Relaxed crystal structures

LiYbSn (F-43m), relaxed in PBE:
{"group": "F-43m", "cell": {"a": 6.695}, "sites": [["Yb", "4a", 0, 0, 0], ["Li", "4c", 0.25, 0.25, 0.25], ["Sn", "4b", 0.5, 0.5, 0.5]]}

YbAuPb (F-43m), relaxed in PBE:
{"group": "F-43m", "cell": {"a": 6.936}, "sites": [["Yb", "4a", 0, 0, 0], ["Au", "4c", 0.25, 0.25, 0.25], ["Pb", "4b", 0.5, 0.5, 0.5]]}
